Relaxed structures from a DFT study of C on As's site at the intrinsic stacking fault on (111) in GaAs (F-43m)

They can include metastable forms, forms that only their symmetry keeps from distorting, and reference structures, such as a clean host or a free molecule. Many lattices were held, and may come from another functional. Learned potentials proposed many of the starting structures, and made any amorphous part.

A periodic cell with the fault and a point defect at one site (95 As, 1 C and 96 Ga atoms, charge -1), relaxed in r2SCAN:
192
Lattice="12.0318 -6.9465 0 0 13.8931 0 0 0 26.2312" pbc="T T T"
As 0.04 0.024 2.34
As 3.968 0.024 2.34
As 2.005 3.425 2.34
As 6.007 -3.468 2.422
As 10.035 -3.477 2.419
As 8.013 0.005 2.422
As 6.008 3.469 2.42
As 10.036 3.478 2.422
As 0 6.937 2.422
As 4.011 6.937 2.422
As 8.029 6.953 2.422
As 2.006 10.43 2.42
Ga 8.024 -4.621 3.233
Ga 10.02 -1.164 3.233
Ga 2.005 -1.134 3.234
Ga 5.975 -1.134 3.189
Ga 0.02 2.304 3.234
Ga 3.991 2.304 3.234
Ga 8.019 2.325 3.233
Ga 2.006 5.742 3.189
Ga 6.023 5.782 3.233
Ga 10.067 5.812 3.189
Ga 0.01 9.26 3.233
Ga 4.002 9.26 3.233
As 8.019 -4.628 5.697
As 2.005 -1.155 5.698
As 10.023 -1.157 5.697
As 6 -1.149 5.667
As 0.002 2.315 5.698
As 4.01 2.315 5.698
As 8.023 2.319 5.697
As 2.005 5.771 5.667
As 6.02 5.789 5.697
As 10.043 5.799 5.667
As 0.002 9.259 5.697
As 4.01 9.26 5.697
Ga 10.029 -5.787 6.512
Ga 4.009 -2.314 6.513
Ga 8.008 -2.307 6.502
Ga 2.006 1.159 6.521
Ga 6.015 1.159 6.512
Ga 10.027 1.158 6.517
Ga 0.001 4.63 6.512
Ga 4.011 4.63 6.512
Ga 8.036 4.64 6.502
Ga 2.006 8.089 6.502
Ga 6.016 8.105 6.517
Ga 0.002 11.579 6.512
As 10.026 -5.789 8.975
As 4.012 -2.315 8.975
As 8.016 -2.312 8.968
As 2.006 1.158 8.981
As 6.017 1.157 8.975
As 10.027 1.158 8.979
As 0.001 4.632 8.975
As 4.01 4.632 8.975
As 8.027 4.635 8.968
As 2.006 8.098 8.968
As 6.016 8.105 8.979
As -0.001 11.578 8.975
Ga 6.016 -3.472 9.806
Ga 10.024 -3.471 9.798
Ga 0 0 9.806
Ga 4.012 0 9.806
Ga 8.021 0 9.807
Ga 2.006 3.475 9.806
Ga 6.02 3.476 9.797
Ga 10.027 3.475 9.806
Ga 0.001 6.947 9.806
Ga 4.011 6.947 9.806
Ga 8.023 6.947 9.807
Ga 2.006 10.417 9.798
As 6.017 -3.471 12.279
As 10.027 -3.473 12.273
As 0 0 12.278
As 4.011 0 12.279
As 8.021 -0.001 12.28
As 2.005 3.474 12.279
As 6.016 3.474 12.272
As 10.026 3.475 12.28
As 0.002 6.947 12.279
As 4.009 6.947 12.28
As 8.022 6.946 12.28
As 2.006 10.42 12.273
Ga 10.027 -5.787 13.111
Ga 4.009 -2.315 13.111
Ga 8.024 -2.317 13.115
Ga 2.005 1.158 13.11
Ga 6.015 1.159 13.111
Ga 10.026 1.158 13.109
Ga -0.001 4.63 13.111
Ga 4.011 4.63 13.111
Ga 8.017 4.629 13.114
Ga 2.005 8.108 13.115
Ga 6.016 8.105 13.109
Ga 0.001 11.578 13.111
As 10.029 -5.789 15.581
As 4.011 -2.313 15.582
As 8.03 -2.32 15.586
As 2.006 1.158 15.579
As 6.015 1.158 15.581
As 10.027 1.158 15.577
As 0.002 4.631 15.582
As 4.009 4.631 15.581
As 8.013 4.627 15.586
As 2.006 8.115 15.586
As 6.016 8.105 15.577
As 0 11.58 15.581
Ga 6.018 -3.472 16.406
Ga 10.037 -3.478 16.424
Ga 0.003 0.002 16.412
Ga 4.009 0.003 16.412
Ga 8.022 -0.001 16.405
Ga 2.006 3.471 16.412
Ga 6.007 3.468 16.425
Ga 10.026 3.475 16.405
Ga 0.002 6.949 16.406
Ga 4.01 6.949 16.405
Ga 8.021 6.946 16.405
Ga 2.006 10.432 16.424
As 6.018 -3.472 18.858
As 10.048 -3.485 18.884
As 0.003 0.002 18.867
As 4.008 0.002 18.868
As 8.022 -0.002 18.857
As 2.005 3.471 18.868
As 5.994 3.461 18.885
As 10.024 3.475 18.857
As 0.002 6.949 18.858
As 4.009 6.949 18.857
As 8.021 6.944 18.857
As 2.005 10.445 18.884
Ga 8.025 -4.632 19.682
Ga 6.015 -1.156 19.687
Ga 10.029 -1.159 19.681
Ga 2.006 -1.126 19.736
Ga 0.027 2.301 19.736
Ga 3.983 2.3 19.737
Ga 8.018 2.315 19.681
Ga 2.006 5.788 19.687
Ga 6.014 5.787 19.681
Ga 10.028 5.79 19.686
Ga 0.001 9.266 19.681
Ga 4.01 9.266 19.681
As 8.023 -4.631 22.133
As 10.027 -1.158 22.132
As 6.003 -1.15 22.136
As 8.019 2.316 22.132
As 2.006 5.774 22.136
As 6.015 5.787 22.132
As 10.039 5.797 22.135
As 0.001 9.264 22.132
As 4.01 9.264 22.133
As 2.005 -1.089 22.2
As 0.059 2.282 22.2
As 3.951 2.281 22.201
Ga 8.011 -2.309 22.94
Ga 10.026 1.159 22.95
Ga 8.032 4.638 22.94
Ga 2.006 8.093 22.94
Ga 6.016 8.104 22.949
Ga 10.041 -5.77 22.957
Ga 12.023 -2.336 22.957
Ga 6.002 1.177 22.957
Ga 4.02 4.61 22.957
Ga 0.023 11.581 22.957
Ga 3.988 11.581 22.957
Ga 2.005 1.158 23.344
As 10.121 -5.797 25.403
As 8.011 -2.31 25.394
As 3.97 -2.228 25.403
As 5.92 1.149 25.403
C 2.004 1.157 25.393
As 10.026 1.158 25.402
As 0.055 4.553 25.403
As 3.955 4.552 25.403
As 8.03 4.637 25.394
As 2.005 8.094 25.394
As 6.016 8.104 25.402
As 0.04 11.665 25.403
Ga 0.329 0.191 26.072
Ga 3.681 0.19 26.072
Ga 2.005 3.093 26.071
Ga 10.032 -3.476 26.182
Ga 5.975 -3.436 26.195
Ga 7.969 0.018 26.195
Ga 6.011 3.47 26.182
Ga 10.067 3.51 26.195
Ga 0.011 6.893 26.195
Ga 3.999 6.893 26.195
Ga 8.073 6.964 26.195
Ga 2.005 10.427 26.182
